Relaxed structures from a DFT study of the aqueous cleavage of the Si-O bond of Si(OH)3-OSiH3 (a cluster model of SiO2) by HF with acetic acid; 3 further explicit waters, its parts already together

They can include metastable forms and fragments. Learned potentials proposed many of the starting structures.

The reactants' complex (2 C, 1 F, 17 H, 9 O and 2 Si atoms, singlet), relaxed in B3LYP-D4 in a continuum of water:
31
pbc="F F F"
O -1.524 -0.341 1.263
Si -1.434 0.863 0.156
O 0.139 1.259 -0.12
O -2.061 0.356 -1.255
O -2.28 2.157 0.636
Si -2.933 3.053 1.855
F 1.901 0.598 1.679
C 1.863 -1.533 -3.713
C 0.963 -0.847 -2.732
O -0.176 -1.238 -2.466
O 1.508 0.205 -2.15
O -0.055 0.082 3.437
O 2.272 -1.506 0.663
O -0.058 -2.48 0.216
H -1.058 -0.199 2.138
H 0.811 1.104 0.601
H 0.922 0.6 -1.435
H -3.237 2.181 3.015
H -4.176 3.68 1.352
H -1.97 4.104 2.261
H 2.118 -0.507 1.149
H 2.644 -2.067 -3.147
H 2.364 -0.794 -4.354
H 1.297 -2.252 -4.317
H -1.465 -0.24 -1.77
H -0.301 0.879 3.931
H 0.755 0.328 2.93
H 1.344 -1.918 0.473
H 2.691 -1.355 -0.203
H -0.659 -1.829 0.646
H -0.204 -2.345 -0.739

The products' complex (2 C, 1 F, 17 H, 9 O and 2 Si atoms, singlet), relaxed in B3LYP-D4 in a continuum of water:
31
pbc="F F F"
O -1.841 -1.367 2.239
Si -1.262 -2.021 0.878
O 0.361 -2.015 0.72
O -1.981 -1.364 -0.421
O -1.334 1.252 2.274
Si -1.991 2.259 1.13
F -1.635 -3.582 0.999
C 1.812 2.534 -0.885
C 1.329 1.121 -0.994
O 1.437 0.302 -0.074
O 0.789 0.825 -2.152
O -0.271 -1.536 -2.523
O 1.297 1.148 2.538
O 1.328 -3.457 -1.507
H -1.711 -0.385 2.34
H 0.772 -1.182 0.37
H -1.477 -1.418 -1.272
H -1.777 3.681 1.5
H -3.439 1.955 1.095
H -1.392 2.018 -0.205
H 0.317 -2.306 -2.296
H 0.987 3.221 -1.129
H 2.19 2.738 0.123
H 2.609 2.699 -1.627
H 0.995 -4.366 -1.556
H 0.44 -0.124 -2.22
H -0.547 -1.656 -3.445
H 1.514 0.893 1.612
H 1.734 2.002 2.677
H -0.341 1.273 2.42
H 1.087 -3.144 -0.609

An intermediate (2 C, 1 F, 17 H, 9 O and 2 Si atoms, singlet), relaxed in B3LYP-D4 in a continuum of water:
31
pbc="F F F"
O 0.307 -1.374 0.442
Si 0.42 -1.783 -1.2
O 1.601 -0.99 -2.111
O -0.56 -2.968 -1.865
O -0.784 -0.559 -1.57
Si -2.393 -0.683 -1.875
F 1.617 -2.963 -0.799
C -1.902 1.568 3.461
C -0.873 0.924 2.58
O 0.339 1.142 2.692
O -1.37 0.106 1.682
O 3.435 -0.085 -0.319
O 1.843 1.676 0.62
O 0.048 1.956 -1.135
H 0.886 -1.881 1.029
H 1.267 -0.21 -2.577
H -0.193 -3.862 -1.808
H -2.955 0.69 -1.811
H -3.089 -1.523 -0.868
H -2.666 -1.232 -3.228
H 2.89 -0.446 -1.065
H -2.649 2.079 2.834
H -2.432 0.787 4.029
H -1.434 2.28 4.149
H 0.378 2.305 -1.977
H -0.654 -0.413 1.167
H 4.219 0.313 -0.728
H 1.337 1.339 1.422
H 2.51 0.96 0.289
H -0.278 1.035 -1.331
H 1.133 1.814 -0.13

An intermediate (2 C, 1 F, 17 H, 9 O and 2 Si atoms, singlet), relaxed in B3LYP-D4 in a continuum of water:
31
pbc="F F F"
O -2.328 -1.341 0.994
Si -1.01 -1.273 -0.013
O -1.645 0.423 -0.501
O 0.402 -0.534 0.513
O -1.111 -1.665 -1.615
Si -0.618 -2.907 -2.576
F -0.462 -2.824 0.441
C -0.105 3.723 2.795
C -0.336 2.522 1.931
O 0.693 1.7 1.871
O -1.394 2.313 1.332
O -0.459 1.496 -2.573
O 1.913 0.673 -1.526
O 2.33 -2.017 1.661
H -2.366 -2.147 1.53
H -1.588 1.126 0.209
H 1.082 -1.134 0.925
H 0.836 -3.156 -2.413
H -1.365 -4.151 -2.27
H -0.89 -2.509 -3.977
H 0.511 0.876 1.316
H -0.962 4.404 2.747
H 0.052 3.392 3.834
H 0.813 4.238 2.474
H 0.467 1.223 -2.347
H -1.227 0.819 -1.333
H -0.666 1.046 -3.406
H 2.368 -0.029 -2.016
H 1.448 0.211 -0.793
H 2.418 -2.896 1.259
H 3.197 -1.601 1.527

An intermediate (2 C, 1 F, 17 H, 9 O and 2 Si atoms, singlet), relaxed in B3LYP-D4 in a continuum of water:
31
pbc="F F F"
O -2.763 -1.177 0.648
Si -1.473 -1.534 -0.355
O 0.016 -1.731 0.344
O -1.618 -1.408 -2.006
O -1.19 0.362 -0.468
Si -1.138 1.296 -1.876
F -1.776 -3.196 -0.339
C 2.7 2.362 0.115
C 2.405 0.895 0.062
O 1.772 0.308 0.946
O 2.835 0.287 -1.021
O 2.18 -2.232 -1.267
O -2.308 0.055 3.106
O -0.595 1.559 1.657
H -3.276 -1.961 0.898
H 0.563 -0.943 0.559
H -1.808 -2.233 -2.476
H -2.444 1.28 -2.562
H -0.045 0.851 -2.761
H -0.849 2.662 -1.381
H 1.373 -2.288 -0.704
H 1.894 2.882 -0.431
H 2.698 2.714 1.154
H 3.652 2.597 -0.379
H 0.328 1.233 1.719
H 2.583 -0.699 -1.054
H 2.819 -2.84 -0.864
H -2.515 -0.434 2.275
H -1.922 -0.608 3.699
H -0.979 0.876 0.426
H -1.117 1.064 2.338
